Relaxed point defects in YAl3C3 (Pnma)

Each is one defect in a periodic cell, named by the atoms that it adds and removes. Nearby atoms may have rearranged, and its site needn't be the most stable one. Unless it was free, the lattice is the bulk crystal's, which may come from another functional.

Y in place of one C atom (Al48C47Y17, charge +7), loosely relaxed in r2SCAN+rVV10:
112
Lattice="0 6.8338 -5.9204 0 -6.8338 -5.9204 -17.2458 0 0" pbc="T T T"
Y -8.581 0.872 -10.378
Y -0.11 0.879 -10.383
Al -2.418 -0.847 -9.452
Al -13.034 -0.878 -9.401
C -10.148 -0.84 -9.41
Al -6.336 -0.806 -9.373
C -4.369 -0.828 -9.4
C -10.365 2.564 -9.371
Al -6.329 2.567 -9.374
C -4.356 2.58 -9.393
Al -2.381 2.602 -9.424
C -15.635 2.675 -9.405
C -15.577 -0.804 -9.304
Al -12.547 2.521 -9.311
Al -14.817 0.988 -8.813
Al -10.883 -2.502 -8.512
C -12.896 -2.553 -8.439
C -7.021 -2.542 -8.402
Al -4.442 -2.532 -8.398
C -1.648 -2.529 -8.396
C -12.927 0.828 -8.364
Al -10.873 0.759 -8.447
C -7.091 0.885 -8.395
Al -4.299 0.875 -8.399
C -1.672 0.872 -8.402
Al -14.893 -2.591 -8.342
Y -0.254 -0.911 -7.531
Y -0.168 2.626 -7.456
Y -0.074 -4.26 -7.388
Y -8.606 -4.233 -7.415
Y -8.579 -0.844 -7.416
Y -8.627 2.574 -7.412
C -15.742 -6.024 -6.476
Al -6.332 -5.941 -6.466
Al -12.525 -2.544 -6.55
C -10.33 -2.548 -6.456
Al -12.664 4.323 -6.469
C -4.357 -5.957 -6.44
Al -2.388 -5.967 -6.389
Al -12.72 -5.925 -6.397
C -10.333 -5.931 -6.396
C -15.622 -2.599 -6.387
Al -6.332 -2.561 -6.427
Al -2.391 -2.552 -6.395
C -4.357 -2.537 -6.426
Al -12.472 0.891 -6.425
C -10.373 0.859 -6.423
Al -6.334 0.9 -6.448
C -4.355 0.872 -6.429
Al -2.38 0.861 -6.399
C -15.755 4.299 -6.354
C -10.384 4.309 -6.437
Al -6.341 4.273 -6.44
C -4.362 4.289 -6.434
Al -2.392 4.315 -6.413
Y -14.974 -0.336 -5.826
Al -14.971 -4.439 -5.606
C -1.56 -0.823 -5.451
C -12.939 2.574 -5.456
Al -14.925 6.033 -5.493
C -7.01 6.007 -5.452
Al -4.485 6.002 -5.455
Al -4.383 -4.252 -5.445
C -1.639 -4.253 -5.449
Al -10.877 -4.239 -5.427
C -7.049 -4.246 -5.44
C -12.975 -4.138 -5.368
C -12.851 -0.911 -5.385
Al -10.829 -0.879 -5.401
C -7.008 -0.833 -5.432
Al -4.509 -0.831 -5.444
Al -10.885 2.626 -5.402
C -7.067 2.579 -5.45
Al -4.365 2.582 -5.447
C -1.643 2.587 -5.433
C -12.941 6.016 -5.448
Al -10.93 6.023 -5.381
C -1.617 5.999 -5.448
Al -14.826 2.965 -5.227
Y -17.231 -2.519 -4.475
Al -14.048 -2.465 -4.481
Y -8.564 4.301 -4.457
Y -0.085 4.278 -4.465
Y -8.549 -2.543 -4.44
Y -8.593 0.885 -4.443
Y -0.227 0.909 -4.311
C -15.589 -0.901 -3.513
Al -2.381 -0.89 -3.5
C -4.35 -0.842 -3.472
C -15.688 2.548 -3.476
Al -12.766 2.575 -3.454
C -10.25 2.602 -3.481
Al -6.332 2.559 -3.464
C -4.359 2.585 -3.472
Al -2.404 2.636 -3.466
C -10.316 -0.808 -3.436
Al -6.334 -0.814 -3.425
Al -12.571 -0.705 -3.388
C -12.968 -2.519 -2.584
Al -4.379 -2.553 -2.48
C -1.629 -2.567 -2.474
Al -10.881 -2.525 -2.495
C -7.076 -2.544 -2.478
Al -14.891 0.828 -2.508
C -7.109 0.877 -2.481
Al -4.242 0.871 -2.487
C -1.705 0.873 -2.488
C -12.896 0.931 -2.429
Al -10.88 0.956 -2.44
Al -14.973 -2.54 -2.241
Y -8.625 -0.82 -1.475
Y -0.087 -0.828 -1.472

Y in place of one C atom (Al48C47Y17, charge +2, atomic moments summing to 0.6 μB), loosely relaxed in r2SCAN+rVV10:
112
Lattice="0 6.8338 -5.9204 0 -6.8338 -5.9204 -17.2458 0 0" pbc="T T T"
Y -0.014 0.854 -10.374
Y -8.581 0.854 -10.289
Y -12.111 0.854 -9.865
Al -13.574 -1.252 -9.48
C -15.586 -0.919 -9.417
C -4.301 -0.855 -9.353
Al -2.317 -0.852 -9.422
C -15.586 2.628 -9.417
C -4.301 2.564 -9.354
Al -2.317 2.56 -9.423
Al -6.272 -0.859 -9.3
C -10.174 -0.822 -9.332
C -10.174 2.53 -9.332
Al -6.272 2.568 -9.3
Al -10.963 -2.53 -8.459
C -12.986 -2.685 -8.376
Al -4.084 -2.567 -8.366
C -1.712 -2.564 -8.391
Al -14.939 0.854 -8.446
Al -4.153 0.854 -8.364
C -1.659 0.854 -8.398
C -7.062 -2.577 -8.348
C -7.045 0.854 -8.35
Al -15.014 -2.752 -8.247
Al -10.638 0.854 -7.941
Y -8.635 -4.269 -7.383
Y -0.149 -4.286 -7.413
Y -0.046 -0.85 -7.428
Y -0.046 2.559 -7.428
Y -8.515 -0.892 -7.322
Y -8.515 2.6 -7.321
Al -12.718 -5.98 -6.559
Al -12.93 0.854 -6.638
C -15.738 -5.98 -6.47
C -15.63 0.854 -6.482
C -10.437 -5.979 -6.368
Al -6.298 -5.98 -6.413
C -4.31 -5.98 -6.392
C -15.761 -2.58 -6.427
Al -6.276 -2.599 -6.434
C -4.3 -2.566 -6.395
Al -12.704 -2.535 -6.438
C -10.34 -2.513 -6.412
Al -6.278 0.854 -6.432
C -4.3 0.854 -6.393
Al -12.704 4.243 -6.438
C -10.34 4.221 -6.412
C -15.76 4.288 -6.428
Al -6.276 4.308 -6.434
C -4.3 4.275 -6.395
Al -2.348 -5.98 -6.333
Al -2.33 -2.541 -6.338
Al -2.326 0.854 -6.348
Al -2.33 4.249 -6.338
C -9.943 0.854 -6.193
Al -14.993 -4.292 -5.614
Al -14.993 6.001 -5.615
Al -14.921 -0.867 -5.532
C -12.921 -0.821 -5.496
C -12.921 2.53 -5.496
Al -14.921 2.576 -5.532
C -12.965 -4.257 -5.433
C -6.946 -4.273 -5.393
Al -4.442 -4.273 -5.404
C -1.563 -4.271 -5.42
Al -10.871 -4.153 -5.423
C -6.873 -0.87 -5.387
Al -4.525 -0.859 -5.403
C -1.527 -0.849 -5.431
C -6.873 2.578 -5.387
Al -4.525 2.568 -5.403
C -1.527 2.557 -5.431
Al -10.871 5.861 -5.423
C -12.965 5.966 -5.433
C -6.946 5.981 -5.393
Al -4.442 5.981 -5.404
C -1.563 5.979 -5.42
Al -10.897 -0.796 -5.343
Al -10.897 2.505 -5.343
Y -17.232 -2.544 -4.458
Y -17.203 0.855 -4.484
Y -17.232 4.251 -4.459
Y -8.539 -2.558 -4.385
Y -8.5 0.855 -4.352
Y -8.539 4.265 -4.385
Al -13.574 -3.874 -3.56
C -15.584 -0.823 -3.496
Al -13.119 -0.804 -3.525
Al -2.324 -0.847 -3.534
C -15.584 2.531 -3.496
Al -13.119 2.513 -3.525
Al -2.324 2.555 -3.534
C -10.162 -0.869 -3.424
C -4.296 -0.853 -3.434
C -10.162 2.578 -3.424
C -4.296 2.561 -3.434
Al -6.259 -0.857 -3.341
Al -6.258 2.565 -3.341
Al -10.94 0.854 -2.56
Al -10.963 -2.595 -2.539
C -1.712 -2.562 -2.47
C -12.986 -2.44 -2.456
Al -14.97 0.854 -2.453
C -12.949 0.854 -2.538
C -1.71 0.854 -2.474
Al -4.085 -2.559 -2.445
C -7.062 -2.548 -2.428
C -7.055 0.854 -2.395
Al -4.109 0.854 -2.444
Al -15.014 -2.373 -2.327
Y -8.635 -0.857 -1.462
Y -0.149 -0.84 -1.493

Y in place of one C atom (Al48C47Y17, charge +4, atomic moments summing to 0.6 μB), loosely relaxed in r2SCAN+rVV10:
112
Lattice="0 6.8338 -5.9204 0 -6.8338 -5.9204 -17.2458 0 0" pbc="T T T"
Y -8.496 0.85 -10.423
Y -0.049 0.851 -10.449
C -15.607 -0.857 -9.471
C -10.127 -0.88 -9.453
Al -2.332 -0.855 -9.472
Al -13.159 -0.752 -9.497
Al -13.248 2.475 -9.506
C -15.561 2.556 -9.473
C -10.112 2.578 -9.452
Al -2.332 2.56 -9.471
Al -6.276 -0.86 -9.355
C -4.31 -0.858 -9.415
Al -6.276 2.559 -9.356
C -4.31 2.559 -9.415
Al -10.771 0.853 -8.623
Al -10.956 -2.538 -8.504
Al -15.193 0.839 -8.524
C -7.085 -2.569 -8.425
Al -4.121 -2.565 -8.422
C -1.694 -2.563 -8.424
C -7.068 0.85 -8.421
Al -4.143 0.851 -8.42
C -1.694 0.852 -8.423
Al -14.997 -2.415 -8.292
C -12.968 -2.352 -8.329
C -12.969 4.054 -8.327
Y -8.6 -0.859 -7.457
Y -8.598 2.559 -7.456
Y -8.609 -4.255 -7.433
Y -0.078 -4.258 -7.438
Y -0.137 -0.854 -7.423
Y -0.133 2.554 -7.42
Y -12.964 0.856 -6.9
C -15.695 -5.983 -6.48
Al -12.793 -5.982 -6.473
Al -6.293 -5.985 -6.52
C -4.314 -5.983 -6.461
C -10.346 -2.595 -6.476
Al -6.292 -2.566 -6.513
C -4.313 -2.562 -6.453
C -15.571 0.85 -6.501
C -10.349 0.852 -6.493
Al -6.303 0.85 -6.502
C -10.344 4.296 -6.478
Al -6.292 4.268 -6.51
C -4.313 4.263 -6.453
C -10.285 -5.983 -6.4
Al -2.344 -5.983 -6.417
Al -2.345 -2.568 -6.379
C -15.734 -2.531 -6.432
Al -12.688 -2.538 -6.383
Al -2.354 0.85 -6.37
C -4.319 0.85 -6.447
C -15.733 4.235 -6.426
Al -12.693 4.241 -6.382
Al -2.344 4.269 -6.383
Al -14.957 -4.26 -5.598
Al -14.954 5.964 -5.574
C -12.947 -4.279 -5.506
C -6.933 -4.271 -5.479
Al -4.483 -4.275 -5.468
C -1.555 -4.27 -5.467
Al -10.835 -0.952 -5.467
Al -14.951 -0.885 -5.485
C -6.936 -0.859 -5.468
Al -4.506 -0.858 -5.461
Al -14.953 2.587 -5.482
C -6.936 2.56 -5.467
Al -4.507 2.559 -5.46
Al -10.834 2.656 -5.468
C -12.945 5.983 -5.506
C -6.935 5.971 -5.478
Al -4.477 5.976 -5.467
C -1.557 5.972 -5.468
Al -10.921 -4.294 -5.401
C -1.53 -0.85 -5.445
C -1.531 2.549 -5.447
Al -10.916 5.994 -5.412
C -12.894 -0.849 -5.258
C -12.895 2.555 -5.256
Y -8.528 -2.572 -4.477
Y 0.001 -2.575 -4.469
Y -8.571 0.85 -4.469
Y -0.001 0.851 -4.464
Y -8.527 4.273 -4.477
Y -0.001 4.275 -4.469
Al -12.174 0.853 -4.382
C -4.31 -0.859 -3.492
Al -2.325 -0.853 -3.539
C -10.222 -0.817 -3.499
C -10.223 2.515 -3.5
C -4.31 2.56 -3.492
Al -2.326 2.551 -3.542
C -15.484 -0.903 -3.444
Al -6.288 -0.857 -3.434
C -15.485 2.604 -3.444
Al -6.288 2.559 -3.432
Al -13.348 -1.075 -3.328
Al -13.354 2.777 -3.326
Al -10.958 -2.605 -2.586
C -12.911 0.851 -2.559
C -7.079 -2.564 -2.504
Al -4.137 -2.568 -2.502
C -1.683 -2.572 -2.503
C -7.08 0.85 -2.506
Al -4.179 0.851 -2.51
C -1.644 0.85 -2.517
Al -15 -2.701 -2.361
Al -14.976 0.85 -2.439
Al -10.83 0.849 -2.368
Y -8.608 -0.88 -1.514
Y -0.077 -0.875 -1.514

Y in place of one C atom (Al48C47Y17, charge +6, atomic moments summing to 0.5 μB), loosely relaxed in r2SCAN+rVV10:
112
Lattice="0 6.8338 -5.9204 0 -6.8338 -5.9204 -17.2458 0 0" pbc="T T T"
Y -8.572 0.873 -10.376
Y -0.09 0.877 -10.383
Al -2.405 -0.863 -9.458
Al -2.371 2.594 -9.462
Al -13.112 -0.873 -9.405
C -10.129 -0.852 -9.413
Al -6.325 -0.788 -9.359
C -4.36 -0.824 -9.396
C -10.366 2.559 -9.371
C -4.349 2.582 -9.388
C -15.629 2.678 -9.43
C -15.55 -0.795 -9.32
Al -12.552 2.509 -9.313
Al -6.32 2.58 -9.325
Al -14.84 1.015 -8.731
Al -10.903 -2.543 -8.558
Al -10.879 0.743 -8.454
C -12.908 -2.556 -8.447
C -7.004 -2.537 -8.397
Al -4.454 -2.531 -8.397
C -1.632 -2.531 -8.405
C -12.925 0.822 -8.361
C -7.122 0.887 -8.392
Al -4.195 0.878 -8.397
C -1.705 0.874 -8.409
Al -14.911 -2.549 -8.316
Y -0.253 -0.896 -7.515
Y -0.07 -4.254 -7.39
Y -8.605 -4.232 -7.416
Y -8.6 -0.852 -7.42
Y -8.649 2.571 -7.4
Y -0.175 2.622 -7.446
Al -12.514 -2.547 -6.561
C -15.755 -6.022 -6.48
Al -6.329 -5.952 -6.479
C -10.331 -2.556 -6.463
Al -6.332 0.879 -6.474
Al -12.663 4.316 -6.463
Al -6.336 4.293 -6.482
C -4.353 -5.953 -6.435
Al -2.387 -5.952 -6.378
Al -12.697 -5.927 -6.4
C -10.353 -5.926 -6.404
C -15.629 -2.593 -6.387
Al -2.389 -2.563 -6.396
Al -6.33 -2.542 -6.432
C -4.352 -2.536 -6.422
Al -12.466 0.886 -6.424
C -10.371 0.854 -6.416
C -4.351 0.875 -6.428
Al -2.381 0.884 -6.369
C -15.77 4.317 -6.381
C -10.395 4.301 -6.427
C -4.357 4.293 -6.431
Al -2.389 4.302 -6.37
Y -14.971 -0.33 -5.798
Al -14.975 -4.436 -5.604
C -1.592 -4.251 -5.457
C -1.553 -0.811 -5.452
C -12.95 2.567 -5.46
C -6.998 2.577 -5.453
Al -14.932 6.032 -5.512
C -12.947 6.015 -5.452
C -6.991 6.014 -5.453
Al -4.51 6.005 -5.452
Al -4.492 -4.251 -5.438
Al -10.878 -4.237 -5.424
C -6.996 -4.243 -5.431
C -12.973 -4.143 -5.372
C -12.842 -0.922 -5.382
Al -10.827 -0.885 -5.4
C -6.999 -0.837 -5.43
Al -4.509 -0.828 -5.437
Al -4.503 2.585 -5.445
C -1.586 2.594 -5.426
Al -14.871 2.9 -5.365
Al -10.936 6.017 -5.368
C -1.6 5.998 -5.442
Al -10.909 2.624 -5.344
Y -17.232 -2.522 -4.473
Al -14.026 -2.475 -4.487
Y -8.54 4.299 -4.46
Y -0.054 4.291 -4.454
Y -8.541 -2.546 -4.438
Y -8.577 0.882 -4.442
Y -0.205 0.916 -4.314
C -15.6 -0.905 -3.504
Al -2.37 -0.864 -3.514
C -4.343 -0.839 -3.467
C -15.55 2.547 -3.488
Al -13.113 2.566 -3.458
C -10.125 2.605 -3.484
C -4.356 2.588 -3.471
Al -2.399 2.648 -3.484
C -10.322 -0.804 -3.434
Al -6.32 -0.832 -3.401
Al -12.551 -0.711 -3.386
Al -6.326 2.55 -3.437
C -12.967 -2.525 -2.583
Al -4.2 -2.551 -2.476
C -1.699 -2.558 -2.483
Al -10.882 -2.532 -2.492
C -7.136 -2.542 -2.472
Al -14.901 0.773 -2.476
C -7.113 0.869 -2.476
Al -4.201 0.876 -2.484
C -1.711 0.885 -2.489
Al -10.898 1.014 -2.474
C -12.903 0.926 -2.433
Al -14.982 -2.533 -2.26
Y -8.653 -0.812 -1.478
Y -0.112 -0.836 -1.473

Al in place of one C atom (Al49C47Y16, charge -1), loosely relaxed in r2SCAN+rVV10:
112
Lattice="0 6.8338 -5.9204 0 -6.8338 -5.9204 -17.2458 0 0" pbc="T T T"
Y -17.218 0.853 -10.368
Y -8.522 0.853 -10.386
C -10.129 -0.892 -9.474
C -10.129 2.599 -9.474
C -15.544 -0.858 -9.387
Al -13.181 -0.867 -9.4
C -4.292 -0.856 -9.373
Al -2.313 -0.846 -9.421
C -15.544 2.565 -9.387
Al -13.181 2.574 -9.4
C -4.292 2.563 -9.373
Al -2.312 2.553 -9.421
Al -6.275 -0.859 -9.317
Al -6.275 2.565 -9.316
Al -10.984 0.853 -8.796
C -12.947 -2.555 -8.396
C -7.02 -2.576 -8.378
Al -4.15 -2.568 -8.382
C -1.667 -2.557 -8.388
Al -10.942 -2.539 -8.437
Al -14.952 0.854 -8.383
C -12.951 0.853 -8.417
C -7.024 0.853 -8.412
Al -4.198 0.853 -8.373
C -1.648 0.853 -8.381
Al -14.946 -2.556 -8.319
Y -8.612 -0.91 -7.454
Y -8.61 2.617 -7.454
Y -8.67 -4.276 -7.409
Y -0.059 -4.271 -7.399
Y -0.052 -0.856 -7.398
Y -0.052 2.563 -7.398
Al -6.294 -5.981 -6.486
Al -6.291 -2.58 -6.473
Al -6.359 0.854 -6.466
Al -6.291 4.286 -6.474
C -15.737 -5.98 -6.426
Al -12.674 -5.981 -6.422
C -10.37 -5.98 -6.423
C -4.295 -5.981 -6.411
C -15.728 -2.573 -6.425
Al -12.738 -2.578 -6.438
C -10.355 -2.591 -6.426
C -4.291 -2.564 -6.41
C -15.556 0.853 -6.418
Al -13.082 0.853 -6.399
Al -10.362 0.853 -6.442
C -4.314 0.853 -6.408
C -15.728 4.28 -6.425
Al -12.738 4.285 -6.438
C -10.354 4.298 -6.425
C -4.291 4.27 -6.41
Al -2.325 -5.981 -6.342
Al -2.324 -2.556 -6.346
Al -2.336 0.853 -6.344
Al -2.324 4.262 -6.346
Al -14.927 -4.283 -5.52
Al -14.941 -0.92 -5.47
Al -14.941 2.627 -5.47
Al -14.927 5.99 -5.52
C -12.944 -4.277 -5.442
Al -10.92 -4.264 -5.407
C -6.875 -4.275 -5.426
Al -4.518 -4.272 -5.424
C -1.532 -4.272 -5.416
C -12.968 -0.891 -5.407
C -6.833 -0.878 -5.414
Al -4.586 -0.854 -5.423
C -1.501 -0.849 -5.42
C -12.968 2.598 -5.407
C -6.833 2.585 -5.413
Al -4.586 2.56 -5.423
C -1.501 2.555 -5.42
C -12.944 5.984 -5.442
Al -10.92 5.971 -5.407
C -6.875 5.982 -5.426
Al -4.518 5.979 -5.424
C -1.532 5.978 -5.416
Al -10.983 -1.091 -5.183
Al -10.983 2.797 -5.183
Y -17.222 -2.573 -4.438
Y -8.549 -2.556 -4.44
Y -17.197 0.853 -4.435
Y -8.588 0.853 -4.393
Y -17.222 4.28 -4.437
Y -8.549 4.263 -4.438
C -4.288 -0.852 -3.454
Al -2.31 -0.856 -3.519
C -4.288 2.559 -3.454
Al -2.31 2.562 -3.519
C -15.547 -0.86 -3.445
Al -13.188 -0.856 -3.438
C -10.155 -0.899 -3.372
Al -6.28 -0.849 -3.372
C -15.547 2.567 -3.445
Al -13.189 2.563 -3.438
C -10.155 2.606 -3.372
Al -6.28 2.556 -3.372
C -12.947 -2.572 -2.476
Al -10.941 -2.589 -2.517
C -7.019 -2.551 -2.458
Al -4.151 -2.559 -2.461
C -1.667 -2.57 -2.467
C -12.95 0.853 -2.469
Al -10.955 0.853 -2.534
C -7.04 0.853 -2.451
Al -4.122 0.853 -2.463
C -1.677 0.853 -2.472
Al -14.946 -2.57 -2.398
Al -14.944 0.853 -2.387
Y -8.67 -0.85 -1.489
Y -0.059 -0.856 -1.479
